Relaxed structures from a DFT study of an O vacancy in amorphous In-Ga-Zn oxide (In:Ga:Zn = 3:1:2)

They can include metastable forms and reference structures, such as a clean host or a free molecule. Learned potentials proposed many of the starting structures, and made any amorphous part.

A periodic cell (Ga12In36O95Zn24, charge +2), relaxed in HSE06:
167
Lattice="13.0442 0 0 0 13.0442 0 0 0 13.0442" pbc="T T T"
O 5.923 1.428 0.135
O 11.757 10.023 0.124
O 3.364 0.043 0.201
O 8.934 9.634 0.26
O 8.871 1.75 0.57
In 2.255 11.316 0.599
O 1.213 8.009 0.706
Ga 12.172 1.414 0.833
In 7.537 0.183 0.898
O 0.897 1.73 0.921
O 9.609 4.289 0.997
O 8.284 6.917 1.067
In 10.26 11.245 1.095
O 3.696 5.67 1.248
O 6.359 4.365 1.263
O 11.711 12.764 1.266
Ga 7.935 8.655 1.448
O 6.092 8.97 1.45
O 3.488 2.434 1.561
Zn 5.247 7.053 1.669
O 4.227 11.223 1.655
In 10.108 6.136 1.835
In 12.809 9.113 1.819
In 4.518 0.513 1.933
Ga 9.486 2.733 2.011
O 8.61 11.92 2.108
O 11.322 2.386 2.246
Zn 4.411 4.051 2.175
In 2.22 6.965 2.184
O 1.108 10.969 2.295
O 11.181 7.788 2.525
O 6.391 0.387 2.727
In 1.876 1.858 2.797
O 11.327 10.405 2.792
O 3.873 8.069 2.854
In 4.792 9.916 3.114
In 12.446 12.107 3.111
O 11.542 5.214 3.237
O 8.321 9.045 3.203
In 7.191 4.608 3.34
O 8.311 2.801 3.358
O 5.902 6.372 3.429
O 0.896 3.533 3.463
Ga 12.095 3.518 3.497
O 0.814 8.067 3.459
O 5.463 3.434 3.711
O 0.761 0.416 3.85
O 3.395 0.645 3.805
O 2.737 5.657 3.801
O 8.721 6.021 3.776
Zn 10.274 9.182 3.904
In 7.873 11.513 3.938
Zn 2.281 12.031 3.967
In 12.293 6.881 4.194
In 6.784 1.679 4.333
In 7.297 7.629 4.314
O 3.311 10.476 4.493
O 6.054 10.806 4.485
O 11.326 12.742 4.731
Ga 1.74 4.5 4.803
In 4.09 6.968 4.79
Zn 1.823 9.232 4.771
O 7.973 0.123 5.213
O 11.846 2.936 5.227
O 9.257 10.449 5.214
O 11.405 8.344 5.386
Zn 4.854 3.971 5.478
O 5.533 8.418 5.474
O 2.919 3.37 5.624
In 12.551 1.063 5.681
O 7.484 4.229 5.662
O 0.376 5.479 5.704
Zn 8.864 5.567 5.729
O 0.892 10.778 5.715
O 2.576 7.887 5.894
In 3.384 1.371 6.103
O 5.562 2.065 6.08
In 4.715 10.532 6.151
O 7.933 7.401 6.287
In 10.293 12.06 6.33
O 4.828 5.727 6.418
Zn 11.98 4.304 6.546
O 1.3 0.717 6.612
Zn 12.607 9.652 6.582
O 3.468 12.24 6.633
O 10.481 5.617 6.84
Zn 1.285 6.897 6.894
In 8.477 9.448 6.861
Ga 1.66 11.938 6.955
Zn 7.466 12.692 6.992
Zn 11.113 7.442 7.176
In 7.055 3.15 7.339
O 11.178 0.684 7.362
In 5.912 7.534 7.369
O 11.699 11.028 7.617
O 5.911 11.762 7.578
O 12.908 8.033 7.665
O 8.926 11.374 7.764
O 8.098 1.361 7.872
O 4.472 9.43 7.987
O 9.882 8.599 8.13
Zn 10.027 1.988 8.187
Zn 4.032 5.327 8.189
O 3.634 1.49 8.271
O 11.393 3.55 8.372
Zn 4.382 12.787 8.395
O 2.283 6.422 8.459
O 7.234 8.848 8.477
O 8.614 3.98 8.645
Ga 10.142 4.928 8.604
O 1.292 11.679 8.72
Zn 12.49 12.645 8.727
O 5.889 4.069 8.807
Zn 3.274 8.079 8.86
O 4.955 6.953 9.14
O 3.033 3.964 9.184
In 10.471 10.403 9.198
In 5.917 10.409 9.271
In 1.952 2.026 9.439
O 0.08 1.256 9.459
Ga 8.752 7.827 9.487
O 10.248 6.461 9.618
Zn 0.143 8.182 9.589
In 7.739 0.645 9.786
Zn 7.339 4.803 9.93
In 4.638 2.908 9.988
O 7.429 11.721 10.029
O 1.956 8.86 10.131
O 4.274 11.762 10.119
In 1.694 5.327 10.178
O 5.937 1.32 10.329
O 7.628 6.662 10.328
In 2.361 10.896 10.35
O 9.495 1.531 10.431
In 12.165 2.794 10.379
O 11.288 12.069 10.378
O 12.983 6.418 10.467
O 11.88 9.347 10.478
O 9.178 9.304 10.616
O 0.969 3.49 10.792
Zn 5.927 7.495 10.793
O 10.825 4.207 11.05
O 3.249 1.606 11.079
Ga 11.348 5.976 11.105
O 6.128 9.437 11.22
Ga 10.424 0.25 11.45
Zn 12.523 10.899 11.543
O 2.84 6.378 11.559
In 4.831 0.164 11.687
In 7.92 10.685 11.719
O 7.557 4.02 11.81
O 4.754 3.929 11.908
O 1.165 11.621 11.872
Zn 2.168 8.16 12.043
In 10.566 8.69 12.114
O 11.415 1.671 12.189
In 9.452 3.178 12.178
O 3.215 9.863 12.384
O 9.278 12.248 12.428
Ga 4.151 5.569 12.49
O 5.623 6.708 12.61
O 10.829 6.768 12.653
O 6.347 11.844 12.723
Zn 2.466 1.845 12.832
Ga 6.176 3.206 12.88
Zn 7.323 5.701 13.016
In 5.142 10.12 13.001

A periodic cell (Ga12In36O95Zn24, charge +2), relaxed in r2SCAN:
167
Lattice="13.0442 0 0 0 13.0442 0 0 0 13.0442" pbc="T T T"
Zn 7.348 5.62 0.025
O 11.805 10.064 0.057
O 3.279 0.181 0.228
O 8.964 9.623 0.238
O 5.911 1.415 0.266
O 8.872 1.734 0.594
In 2.246 11.412 0.56
O 1.224 7.949 0.694
In 7.567 0.129 0.886
Ga 12.151 1.423 0.86
O 0.878 1.713 0.917
O 9.598 4.292 0.98
O 8.264 6.883 1.093
In 10.331 11.258 1.097
O 6.383 4.287 1.189
O 3.859 5.794 1.208
O 11.76 12.779 1.349
Ga 7.943 8.641 1.408
O 6.083 8.917 1.382
O 3.446 2.579 1.489
O 4.262 11.265 1.55
Zn 5.283 7.097 1.75
In 10.145 6.155 1.803
In 12.849 9.138 1.776
In 4.557 0.677 1.866
Ga 9.514 2.737 2.005
Zn 4.469 4.086 2.104
O 8.66 11.897 2.107
In 2.28 6.983 2.19
O 1.087 10.906 2.197
O 11.341 2.408 2.293
O 11.197 7.83 2.505
In 1.901 1.874 2.741
O 6.417 0.272 2.769
O 11.384 10.432 2.809
O 3.912 8.094 2.94
In 4.769 9.987 3.035
O 11.592 5.252 3.183
O 8.318 9.043 3.168
In 12.594 12.092 3.167
In 7.248 4.613 3.282
O 8.391 2.811 3.403
O 0.93 3.544 3.471
Ga 12.127 3.568 3.516
O 5.949 6.368 3.477
O 0.862 8.087 3.466
O 5.524 3.423 3.65
O 3.534 0.814 3.765
O 2.837 5.665 3.797
O 8.793 5.999 3.761
Zn 10.284 9.211 3.856
In 7.821 11.47 3.89
O 0.907 0.42 4.027
In 12.316 6.915 4.173
In 6.882 1.637 4.28
In 7.365 7.619 4.343
Zn 2.565 12.218 4.286
O 3.326 10.454 4.498
O 6.07 10.64 4.504
O 11.343 12.793 4.705
Ga 1.806 4.518 4.781
Zn 1.805 9.251 4.767
In 4.136 7 4.869
O 9.266 10.45 5.157
O 8.05 0.053 5.264
O 11.894 3.067 5.279
Zn 4.949 4.032 5.379
O 11.388 8.377 5.358
O 2.992 3.396 5.626
In 12.464 1.154 5.683
O 7.503 4.296 5.684
O 0.459 5.548 5.659
Zn 9.004 5.501 5.697
O 5.616 8.31 5.714
O 0.864 10.714 5.793
In 3.656 1.458 6.009
O 5.689 2.065 5.997
O 2.634 7.974 5.965
In 4.682 10.27 6.184
In 10.102 12.214 6.216
O 8.094 7.32 6.283
O 3.22 12.444 6.259
O 4.846 5.649 6.446
Zn 12.452 9.709 6.571
Zn 12.213 4.37 6.676
In 8.415 9.489 6.794
O 10.556 5.584 6.874
Zn 1.252 6.985 6.875
Ga 1.54 11.944 6.964
Zn 7.327 12.664 7.026
O 0.738 0.57 7.147
Zn 11.085 7.435 7.108
O 10.868 0.91 7.329
In 7.066 3.142 7.311
In 6.239 7.137 7.478
O 5.749 11.704 7.463
O 12.85 8.088 7.647
O 11.679 11.219 7.576
O 8.876 11.397 7.715
O 7.846 1.288 7.961
Zn 3.823 5.38 8.111
O 9.883 8.641 8.053
O 3.739 1.382 8.182
O 4.068 9.779 8.19
O 7.123 8.948 8.326
Zn 4.138 12.501 8.301
Zn 9.747 2.017 8.373
O 2.148 6.468 8.482
O 8.869 3.802 8.628
O 11.892 3.872 8.551
Zn 12.121 12.984 8.555
Ga 10.348 4.906 8.675
O 5.933 3.979 8.816
Zn 3.191 8.123 8.758
O 2.044 12.001 8.762
O 4.829 7.008 9.024
O 2.915 3.986 9.091
In 10.426 10.465 9.127
In 1.906 1.129 9.205
In 5.878 10.398 9.258
Ga 8.838 7.784 9.377
O 7.467 6.571 9.496
Zn 0.111 8.132 9.572
O 10.239 6.464 9.703
O 13.01 1.173 9.75
In 7.558 0.655 9.915
In 4.449 2.87 9.863
Zn 7.408 4.653 9.893
O 7.45 11.695 9.965
O 1.875 8.826 10.151
O 4.422 11.792 10.24
In 1.712 5.259 10.262
O 11.241 12.1 10.311
O 11.856 9.383 10.398
In 2.554 10.765 10.408
O 9.396 1.521 10.455
In 12.444 2.946 10.546
O 13.01 6.414 10.546
Zn 5.919 7.423 10.602
O 9.14 9.223 10.565
O 5.95 1.59 10.668
O 3.107 1.501 10.922
O 10.86 4.212 11.054
Ga 11.377 5.977 11.182
O 6.162 9.355 11.166
Ga 10.423 0.269 11.424
Zn 12.573 10.927 11.423
O 1.105 3.597 11.457
O 2.916 6.407 11.527
In 4.732 0.233 11.745
In 7.939 10.66 11.678
O 7.597 4.021 11.754
O 1.211 11.643 11.765
O 4.659 3.863 11.872
Zn 2.133 8.117 12.028
In 10.595 8.724 12.065
O 11.376 1.698 12.22
In 9.489 3.131 12.163
O 5.794 6.598 12.347
Ga 4.242 5.582 12.42
O 3.205 9.842 12.367
O 9.302 12.239 12.42
Zn 2.213 2.188 12.582
Ga 6.148 3.146 12.731
O 10.812 6.8 12.695
O 6.395 11.831 12.686
In 5.16 10.111 12.918

A periodic cell (Ga12In36O95Zn24, charge +2), relaxed in HSE06:
167
Lattice="13.0442 0 0 0 13.0442 0 0 0 13.0442" pbc="T T T"
Zn 7.361 5.639 0.01
O 11.786 10.068 0.062
O 8.955 9.62 0.23
O 3.335 0.146 0.29
O 5.92 1.448 0.255
O 8.866 1.723 0.601
In 2.283 11.382 0.562
O 1.238 7.968 0.703
In 7.542 0.132 0.901
Ga 12.133 1.415 0.857
O 0.858 1.711 0.907
O 9.613 4.278 0.985
O 8.302 6.877 1.088
In 10.31 11.26 1.1
O 6.384 4.32 1.184
O 3.876 5.846 1.191
Ga 7.959 8.627 1.41
O 6.105 8.886 1.375
O 11.724 12.786 1.369
O 3.398 2.639 1.47
O 4.241 11.134 1.528
In 10.163 6.142 1.798
Zn 5.287 7.109 1.792
In 12.849 9.143 1.766
In 4.564 0.822 1.868
Ga 9.512 2.726 2.007
Zn 4.437 4.137 2.112
O 8.625 11.881 2.105
In 2.293 7.019 2.193
O 1.065 10.908 2.162
O 11.338 2.41 2.294
O 11.223 7.812 2.486
In 1.866 1.865 2.721
O 6.387 0.326 2.755
O 11.373 10.426 2.794
O 3.918 8.098 2.978
In 4.776 9.98 3.063
In 7.242 4.6 3.25
O 11.599 5.252 3.191
O 8.337 9.004 3.172
In 12.585 12.081 3.151
O 8.375 2.804 3.391
O 0.93 3.535 3.47
Ga 12.13 3.568 3.515
O 5.957 6.354 3.494
O 0.872 8.099 3.463
O 5.519 3.428 3.627
O 3.502 0.856 3.724
O 2.842 5.666 3.769
O 8.777 5.963 3.76
Zn 10.296 9.198 3.854
In 7.846 11.461 3.908
O 0.882 0.41 4.01
In 12.338 6.919 4.149
In 6.884 1.64 4.291
In 7.38 7.591 4.339
Zn 2.596 12.253 4.295
O 3.361 10.483 4.541
O 6.096 10.635 4.493
O 11.344 12.747 4.714
Ga 1.811 4.524 4.761
Zn 1.838 9.259 4.783
In 4.133 6.988 4.878
O 9.259 10.433 5.173
O 8.032 0.048 5.255
O 11.91 3.043 5.271
O 11.4 8.353 5.343
Zn 4.98 4.045 5.368
O 2.999 3.429 5.63
O 0.462 5.54 5.641
In 12.441 1.129 5.665
O 7.494 4.242 5.696
Zn 8.979 5.465 5.697
O 5.611 8.306 5.684
O 0.884 10.69 5.829
In 3.637 1.515 6.048
O 5.671 2.073 5.991
O 2.627 7.942 5.954
In 4.737 10.248 6.191
In 10.122 12.175 6.235
O 3.169 12.538 6.247
O 8.084 7.317 6.276
O 4.866 5.66 6.444
Zn 12.467 9.689 6.587
Zn 12.213 4.357 6.663
In 8.419 9.48 6.809
O 10.547 5.566 6.866
Zn 1.244 6.967 6.88
Ga 1.529 11.959 6.965
Zn 7.34 12.655 7.029
Zn 11.071 7.424 7.083
O 0.654 0.531 7.16
O 10.836 0.891 7.323
In 7.047 3.127 7.328
O 5.729 11.729 7.447
In 6.238 7.171 7.458
O 12.833 8.062 7.649
O 11.66 11.188 7.58
O 8.88 11.384 7.717
O 7.812 1.281 7.981
Zn 3.846 5.404 8.123
O 9.872 8.624 8.062
O 3.693 1.395 8.215
O 4.066 9.805 8.174
O 7.046 9.003 8.254
Zn 4.122 12.51 8.286
Zn 9.71 1.986 8.375
O 2.156 6.476 8.482
Zn 12.114 12.999 8.545
O 8.877 3.793 8.627
O 11.909 3.881 8.555
Ga 10.358 4.885 8.655
Zn 3.193 8.139 8.745
O 5.945 3.95 8.841
O 2.044 12 8.763
O 4.845 7.034 9
O 2.954 4.026 9.129
In 10.435 10.452 9.136
In 1.908 1.081 9.279
In 5.866 10.43 9.256
Ga 8.904 7.742 9.407
O 7.491 6.595 9.469
Zn 0.109 8.13 9.575
O 10.26 6.423 9.71
O 13.013 1.189 9.756
In 7.533 0.656 9.932
In 4.44 2.872 9.889
Zn 7.42 4.665 9.885
O 7.442 11.703 9.971
O 1.873 8.84 10.137
O 4.407 11.812 10.24
In 1.727 5.283 10.263
O 11.24 12.098 10.305
O 11.848 9.381 10.409
In 2.562 10.761 10.409
O 9.37 1.501 10.464
In 12.45 2.956 10.538
O 13.02 6.408 10.548
Zn 5.948 7.457 10.567
O 9.144 9.211 10.565
O 5.91 1.556 10.656
O 3.093 1.512 10.971
O 10.881 4.195 11.09
Ga 11.398 5.959 11.191
O 6.168 9.383 11.156
Ga 10.411 0.257 11.419
O 1.092 3.631 11.448
Zn 12.572 10.93 11.439
O 2.924 6.413 11.531
In 7.934 10.665 11.676
In 4.717 0.229 11.767
O 7.617 4.013 11.752
O 1.231 11.616 11.778
O 4.667 3.879 11.881
Zn 2.149 8.126 12.024
In 10.592 8.729 12.074
O 11.362 1.681 12.22
In 9.495 3.119 12.175
O 5.829 6.585 12.28
O 3.235 9.835 12.328
Ga 4.269 5.609 12.406
O 9.309 12.22 12.418
Zn 2.19 2.283 12.594
Ga 6.159 3.178 12.734
O 10.823 6.809 12.68
O 6.396 11.832 12.696
In 5.176 10.092 12.928

A periodic cell (Ga12In36O95Zn24, charge +2), relaxed in r2SCAN:
167
Lattice="13.0442 0 0 0 13.0442 0 0 0 13.0442" pbc="T T T"
O 3.31 0.175 0.126
O 5.903 1.442 0.121
O 11.78 10.031 0.112
O 8.953 9.637 0.251
O 8.896 1.741 0.533
In 2.239 11.436 0.549
O 1.219 8.037 0.666
Ga 12.164 1.408 0.84
In 7.545 0.18 0.86
O 0.903 1.656 0.868
O 9.582 4.304 0.949
O 8.277 6.921 1.043
In 10.282 11.246 1.093
O 6.338 4.378 1.206
O 3.686 5.691 1.217
O 11.72 12.763 1.297
Ga 7.929 8.663 1.424
O 6.087 8.995 1.406
O 3.491 2.528 1.569
Zn 5.251 7.067 1.623
O 4.206 11.283 1.583
In 4.539 0.655 1.827
In 10.117 6.141 1.819
In 12.827 9.132 1.814
Ga 9.505 2.746 1.964
In 2.217 6.967 2.15
O 8.629 11.929 2.089
O 11.334 2.398 2.242
Zn 4.388 4.111 2.205
O 1.151 11.031 2.297
O 11.186 7.801 2.534
O 6.399 0.383 2.685
In 1.888 1.87 2.722
O 3.878 8.078 2.817
O 11.362 10.416 2.812
In 4.78 9.953 3.035
In 12.481 12.131 3.145
O 11.545 5.212 3.227
O 8.326 9.074 3.179
O 8.366 2.827 3.345
In 7.208 4.621 3.27
O 5.903 6.382 3.389
O 0.832 8.082 3.449
O 0.895 3.515 3.475
Ga 12.094 3.516 3.522
O 5.497 3.441 3.677
O 3.447 0.642 3.77
O 2.752 5.64 3.767
O 8.74 6.03 3.754
O 0.819 0.448 3.911
Zn 10.302 9.169 3.898
In 7.899 11.452 3.912
Zn 2.338 12.022 3.87
In 12.319 6.865 4.203
In 6.873 1.651 4.281
In 7.304 7.637 4.294
O 3.3 10.449 4.45
O 6.051 10.789 4.439
Ga 1.782 4.473 4.798
In 4.087 6.973 4.758
Zn 1.813 9.233 4.777
O 11.365 12.789 4.755
O 8.06 0.077 5.193
O 9.306 10.419 5.206
O 11.835 2.95 5.258
Zn 4.952 3.997 5.447
O 11.434 8.343 5.395
O 5.54 8.401 5.48
O 3.004 3.363 5.594
In 12.606 1.099 5.72
O 7.459 4.268 5.661
O 0.409 5.459 5.71
Zn 8.878 5.561 5.717
O 0.892 10.796 5.736
In 3.551 1.332 5.908
O 2.571 7.883 5.897
O 5.669 2.026 6.005
In 4.721 10.446 6.112
O 7.947 7.376 6.27
In 10.31 12.068 6.325
O 4.802 5.72 6.409
Zn 12.012 4.304 6.598
Zn 12.616 9.63 6.584
O 3.496 12.205 6.562
O 1.376 0.824 6.742
O 10.479 5.6 6.852
Zn 1.315 6.861 6.916
In 8.486 9.422 6.853
Ga 1.692 11.963 6.929
Zn 7.503 12.677 6.969
Zn 11.132 7.413 7.176
In 7.084 3.129 7.332
O 11.226 0.681 7.405
In 5.914 7.463 7.373
O 5.973 11.67 7.498
O 11.752 11.027 7.628
O 12.929 8.005 7.664
O 8.956 11.352 7.763
O 8.142 1.339 7.859
O 4.46 9.376 7.992
O 3.878 1.454 8.085
Zn 3.948 5.241 8.143
O 9.901 8.568 8.125
Zn 10.106 1.977 8.306
Zn 4.483 12.715 8.294
O 11.445 3.565 8.42
O 2.289 6.357 8.497
O 7.246 8.792 8.481
Ga 10.15 4.906 8.633
O 8.589 3.986 8.678
O 5.799 4.062 8.749
O 1.392 11.923 8.742
Zn 12.461 12.681 8.749
In 1.991 1.631 8.941
Zn 3.285 8.018 8.896
O 2.796 3.779 9.042
O 4.949 6.879 9.153
In 10.486 10.38 9.184
In 5.927 10.36 9.251
O 0.085 1.322 9.494
Ga 8.754 7.794 9.49
O 10.245 6.451 9.648
Zn 0.154 8.111 9.589
In 7.718 0.643 9.777
In 4.517 2.859 9.89
Zn 7.241 4.806 9.897
O 7.436 11.702 9.985
O 4.319 11.753 10.047
O 1.94 8.869 10.09
In 1.71 5.193 10.25
In 2.387 10.911 10.331
O 5.952 1.395 10.367
O 9.502 1.53 10.405
O 12.993 6.32 10.416
O 7.622 6.638 10.355
O 11.311 12.061 10.36
O 11.907 9.308 10.472
In 12.38 2.858 10.574
O 9.185 9.287 10.607
O 3.141 1.469 10.818
Zn 5.908 7.474 10.784
O 10.864 4.186 11.055
Ga 11.359 5.961 11.121
O 6.134 9.411 11.208
Ga 10.442 0.25 11.427
O 1.083 3.526 11.407
O 2.861 6.417 11.502
Zn 12.547 10.867 11.516
In 4.777 0.191 11.634
In 7.928 10.683 11.698
O 4.664 3.906 11.833
O 7.511 4.021 11.761
O 1.141 11.689 11.815
Zn 2.168 8.186 12.009
In 9.416 3.173 12.113
In 10.572 8.679 12.115
O 11.436 1.652 12.185
O 3.182 9.923 12.315
Zn 2.157 2.001 12.447
O 9.292 12.248 12.404
Ga 4.133 5.566 12.461
O 5.618 6.698 12.596
O 10.869 6.758 12.679
O 6.351 11.864 12.671
Ga 6.111 3.22 12.818
Zn 7.336 5.699 12.974
In 5.122 10.15 12.95

A periodic cell (Ga12In36O95Zn24, charge +2), relaxed in HSE06:
167
Lattice="13.0442 0 0 0 13.0442 0 0 0 13.0442" pbc="T T T"
O 3.344 0.14 0.124
O 5.906 1.459 0.086
O 11.751 10.01 0.127
O 8.939 9.63 0.246
O 8.88 1.746 0.521
In 2.259 11.418 0.551
O 1.225 8.04 0.67
In 7.535 0.187 0.865
Ga 12.158 1.353 0.907
O 0.891 1.604 0.901
O 9.591 4.297 0.937
O 8.289 6.923 1.032
In 10.258 11.222 1.119
O 6.33 4.394 1.186
O 3.677 5.705 1.207
Ga 7.928 8.657 1.427
O 6.088 8.996 1.405
O 11.683 12.729 1.366
O 3.435 2.525 1.484
Zn 5.242 7.074 1.626
O 4.211 11.261 1.591
In 4.529 0.668 1.802
In 10.106 6.125 1.818
In 12.817 9.108 1.804
Ga 9.486 2.748 1.953
O 8.592 11.91 2.092
O 11.31 2.395 2.245
Zn 4.368 4.098 2.158
In 2.22 6.983 2.151
O 1.158 11.021 2.284
O 11.192 7.769 2.513
O 6.372 0.437 2.653
In 1.872 1.855 2.729
O 3.872 8.085 2.825
O 11.363 10.382 2.812
In 4.784 9.945 3.04
In 7.175 4.624 3.244
O 11.536 5.204 3.235
O 8.332 9.044 3.183
In 12.496 12.077 3.163
O 8.326 2.836 3.314
O 5.892 6.389 3.387
O 0.823 8.08 3.439
O 0.895 3.51 3.452
Ga 12.094 3.51 3.505
O 5.464 3.45 3.644
O 3.435 0.678 3.734
O 8.7 6.017 3.734
O 2.731 5.659 3.76
O 0.815 0.416 3.907
Zn 10.3 9.147 3.903
In 7.909 11.466 3.936
Zn 2.363 12.033 3.854
In 12.322 6.86 4.185
In 6.839 1.673 4.27
In 7.283 7.636 4.287
O 6.063 10.781 4.422
O 3.316 10.464 4.453
Ga 1.769 4.477 4.776
In 4.072 6.977 4.761
Zn 1.833 9.235 4.773
O 11.394 12.723 4.782
O 7.988 0.104 5.165
O 11.854 2.91 5.225
O 9.296 10.415 5.218
Zn 4.948 4.011 5.43
O 11.454 8.332 5.383
O 5.519 8.412 5.46
O 2.991 3.37 5.569
O 7.415 4.245 5.645
In 12.615 1.073 5.703
O 0.395 5.447 5.687
Zn 8.825 5.554 5.689
O 0.924 10.777 5.785
In 3.53 1.361 5.925
O 2.549 7.864 5.888
O 5.641 2.05 5.997
In 4.745 10.486 6.101
O 7.918 7.403 6.254
O 4.798 5.741 6.398
In 10.403 11.978 6.364
Zn 11.963 4.292 6.546
O 3.508 12.234 6.548
Zn 12.67 9.593 6.619
O 1.374 0.825 6.726
O 10.442 5.625 6.789
Zn 1.312 6.826 6.92
In 8.497 9.417 6.867
Ga 1.71 11.984 6.94
Zn 7.561 12.69 6.97
Zn 11.122 7.414 7.152
In 7.061 3.139 7.335
O 11.285 0.618 7.408
In 5.896 7.511 7.353
O 5.996 11.7 7.496
O 12.924 7.962 7.677
O 11.784 10.967 7.673
O 8.991 11.343 7.759
O 8.172 1.37 7.871
O 4.482 9.411 7.969
O 3.844 1.464 8.093
O 9.896 8.553 8.138
Zn 3.97 5.255 8.155
Zn 10.165 1.951 8.252
O 11.33 3.558 8.301
Zn 4.499 12.738 8.289
Ga 10.094 4.906 8.544
O 2.307 6.355 8.502
O 7.247 8.809 8.474
O 8.492 4.086 8.636
O 5.75 4.064 8.745
O 1.414 11.982 8.76
Zn 12.488 12.711 8.8
Zn 3.288 8.036 8.879
In 1.996 1.64 8.988
O 2.771 3.777 9.08
O 4.966 6.921 9.134
In 5.946 10.391 9.238
In 10.511 10.352 9.207
O 0.078 1.42 9.51
Ga 8.754 7.792 9.501
O 10.218 6.394 9.635
Zn 0.161 8.092 9.602
In 7.726 0.668 9.778
In 4.503 2.865 9.904
Zn 7.197 4.849 9.889
O 7.453 11.728 9.989
O 4.315 11.762 10.041
O 1.949 8.895 10.079
O 5.934 1.377 10.312
In 1.724 5.203 10.268
In 2.395 10.924 10.336
O 12.995 6.288 10.405
O 7.614 6.668 10.384
O 11.319 12.057 10.371
O 9.489 1.52 10.456
O 11.906 9.284 10.493
O 9.193 9.289 10.61
In 12.506 2.8 10.839
Zn 5.907 7.521 10.782
O 3.154 1.492 10.857
O 10.95 4.119 11.107
Ga 11.352 5.92 11.086
O 6.137 9.455 11.2
Ga 10.43 0.229 11.441
O 2.876 6.435 11.494
Zn 12.536 10.846 11.545
In 4.785 0.2 11.617
O 1.182 3.582 11.55
O 7.523 4.028 11.749
In 7.934 10.696 11.692
O 4.678 3.929 11.829
O 1.149 11.637 11.83
Zn 2.191 8.203 12.012
In 9.412 3.176 12.101
In 10.559 8.661 12.124
O 11.457 1.575 12.244
O 3.214 9.927 12.318
O 9.305 12.221 12.424
Ga 4.139 5.585 12.458
Zn 2.294 2.09 12.591
O 5.613 6.718 12.589
O 10.853 6.739 12.631
O 6.36 11.878 12.669
Ga 6.127 3.235 12.803
Zn 7.333 5.726 12.947
In 5.142 10.171 12.96
